Relaxed structures: In0.0625Ga0.9375N/AlN on Al0.875Ga0.125N(0001)

Each layer is strained to the substrate's lattice, and an alloy is one quasirandom cell.

Bulk In0.0625Ga0.9375N, strained in its (0001) plane (In0.0625Ga0.9375N), relaxed in r2SCAN+rVV10:
{"group": "P3m1", "cell": {"a": 6.224, "c": 10.59}, "sites": [["Ga", "1a", 0, 0, 0.6258], ["Ga", "1c", "2/3", "1/3", 0.3747], ["Ga", "1c", "2/3", "1/3", 0.8767], ["Ga", "3d", 0.0019, 0.5009, 0.1248], ["Ga", "3d", 0.1677, 0.3354, 0.8731], ["Ga", "3d", 0.169, 0.338, 0.3806], ["Ga", "3d", 0.5009, 0.0019, 0.6269], ["In", "1a", 0, 0, 0.132], ["N", "1a", 0, 0, 0.3293], ["N", "1a", 0, 0, 0.8105], ["N", "1c", "2/3", "1/3", 0.0617], ["N", "1c", "2/3", "1/3", 0.559], ["N", "3d", 0.0011, 0.5005, 0.3103], ["N", "3d", 0.1677, 0.3354, 0.5636], ["N", "3d", 0.1757, 0.3515, 0.0546], ["N", "3d", 0.5011, 0.0023, 0.8096]]}

A superlattice of the two layers (24 Al, 22 Ga, 2 In and 48 N atoms), relaxed in r2SCAN:
96
Lattice="6.224 0 0 -3.112 5.3901 0 0 0 30.7682" pbc="T T T"
N 1.641 0.849 0.594
N 4.583 0.849 0.594
N 0 3.692 0.594
N 3.112 3.593 0.659
Ga 3.112 1.788 1.329
Ga -1.548 4.496 1.329
Ga 1.548 4.496 1.329
In 0 1.797 1.403
N 3.112 1.791 3.302
N -1.551 4.494 3.302
N 1.551 4.494 3.302
N 0 1.797 3.5
Ga 1.577 0.886 4.031
Ga 4.646 0.886 4.031
Ga 0 3.618 4.031
Ga 3.112 3.593 3.969
N 3.112 3.593 5.929
N 1.565 0.893 5.977
N 4.659 0.893 5.977
N 0 3.604 5.977
Ga 0 1.797 6.622
Ga 3.112 1.807 6.631
Ga -1.565 4.487 6.631
Ga 1.565 4.487 6.631
N 0 1.797 8.588
N 3.112 1.809 8.575
N -1.566 4.486 8.575
N 1.566 4.486 8.575
Ga 1.566 0.892 9.233
Ga 4.658 0.892 9.233
Ga 0 3.605 9.233
Ga 3.112 3.593 9.269
N 1.642 0.849 11.165
N 4.582 0.849 11.165
N 3.112 3.593 11.238
N 0 3.693 11.165
Ga 3.112 1.788 11.893
Ga -1.548 4.496 11.893
Ga 1.548 4.496 11.893
In 0 1.797 11.965
N 3.112 1.793 13.867
N -1.552 4.494 13.867
N 1.552 4.494 13.867
N 0 1.797 14.067
Ga 3.112 3.593 14.543
Ga 1.579 0.885 14.598
Ga 4.645 0.885 14.598
Ga 0 3.62 14.598
N 1.566 0.892 16.55
N 4.658 0.892 16.55
N 0 3.605 16.55
N 3.112 3.593 16.517
Al 0 1.797 17.109
Al 3.112 1.8 17.129
Al -1.559 4.49 17.129
Al 1.559 4.49 17.129
N 0 1.797 18.997
N 3.112 1.8 19.01
N -1.559 4.49 19.01
N 1.559 4.49 19.01
Al 1.554 0.899 19.599
Al 4.67 0.899 19.599
Al 0 3.592 19.599
Al 3.112 3.593 19.61
N 1.555 0.899 21.481
N 4.669 0.899 21.481
N 0 3.593 21.481
N 3.112 3.593 21.489
Al 0 1.797 22.078
Al 3.112 1.795 22.078
Al -1.555 4.493 22.078
Al 1.555 4.493 22.078
N 0 1.797 23.96
N 3.112 1.795 23.959
N -1.555 4.493 23.959
N 1.555 4.493 23.959
Al 3.112 3.593 24.548
Al 1.556 0.899 24.556
Al 4.668 0.899 24.556
Al 0 3.593 24.556
N 1.555 0.899 26.439
N 4.669 0.899 26.439
N 0 3.592 26.439
N 3.112 3.593 26.426
Al 0 1.797 27.041
Al 3.112 1.801 27.027
Al -1.56 4.49 27.027
Al 1.56 4.49 27.028
N 0 1.797 28.931
N 3.112 1.805 28.906
N -1.563 4.488 28.906
N 1.563 4.488 28.906
Al 1.568 0.891 29.498
Al 4.656 0.891 29.498
Al 0 3.608 29.498
Al 3.112 3.593 29.521

A superlattice of the two layers (24 Al, 23 Ga, 1 In and 48 N atoms), relaxed in r2SCAN:
96
Lattice="6.224 0 0 -3.112 5.3901 0 0 0 30.7682" pbc="T T T"
N 0 1.797 0.662
N 3.112 1.796 0.661
N -1.555 4.492 0.661
N 1.555 4.492 0.661
Ga 1.556 0.899 1.34
Ga 4.668 0.899 1.34
Ga 0 3.593 1.34
Ga 3.112 3.593 1.334
N 1.555 0.899 3.295
N 4.669 0.899 3.295
N 0 3.592 3.295
N 3.112 3.593 3.283
Ga 0 1.797 3.969
Ga 3.112 1.801 3.957
Ga -1.56 4.49 3.957
Ga 1.56 4.49 3.957
N 0 1.797 5.933
N 3.112 1.806 5.909
N -1.564 4.487 5.909
N 1.564 4.487 5.909
Ga 1.568 0.892 6.576
Ga 4.656 0.892 6.576
Ga 0 3.607 6.576
Ga 3.112 3.593 6.605
N 1.641 0.849 8.513
N 4.583 0.849 8.513
N 0 3.692 8.513
N 3.112 3.593 8.583
Ga 3.112 1.788 9.245
Ga -1.548 4.496 9.245
Ga 1.548 4.496 9.245
In 0 1.797 9.32
N 3.112 1.792 11.226
N -1.552 4.494 11.226
N 1.552 4.494 11.226
N 0 1.797 11.424
Ga 3.112 3.593 11.901
Ga 1.578 0.886 11.956
Ga 4.646 0.886 11.956
Ga 0 3.619 11.956
N 1.566 0.892 13.906
N 4.658 0.892 13.906
N 0 3.605 13.906
N 3.112 3.593 13.87
Ga 0 1.797 14.55
Ga 3.112 1.803 14.573
Ga -1.561 4.489 14.573
Ga 1.561 4.489 14.573
N 0 1.797 16.52
N 3.112 1.8 16.532
N -1.559 4.49 16.532
N 1.559 4.49 16.532
Al 1.554 0.899 17.115
Al 4.67 0.899 17.115
Al 0 3.592 17.115
Al 3.112 3.593 17.124
N 1.556 0.899 19.005
N 4.668 0.899 19.005
N 0 3.593 19.005
N 3.112 3.593 19.01
Al 0 1.797 19.605
Al 3.112 1.796 19.605
Al -1.555 4.492 19.605
Al 1.556 4.492 19.605
N 0 1.797 21.492
N 3.112 1.796 21.492
N -1.556 4.492 21.492
N 1.556 4.492 21.492
Al 1.556 0.898 22.091
Al 4.668 0.898 22.091
Al 0 3.594 22.091
Al 3.112 3.593 22.089
N 1.556 0.898 23.978
N 4.668 0.898 23.978
N 0 3.593 23.978
N 3.112 3.593 23.977
Al 0 1.797 24.576
Al 3.112 1.797 24.576
Al -1.556 4.492 24.576
Al 1.556 4.492 24.576
N 0 1.797 26.463
N 3.112 1.797 26.463
N -1.556 4.492 26.463
N 1.556 4.492 26.463
Al 1.556 0.899 27.06
Al 4.668 0.898 27.06
Al 0 3.593 27.06
Al 3.112 3.593 27.061
N 1.556 0.898 28.948
N 4.668 0.898 28.947
N 0 3.593 28.948
N 3.112 3.593 28.948
Al 0 1.797 29.544
Al 3.112 1.796 29.543
Al -1.556 4.492 29.543
Al 1.556 4.492 29.543
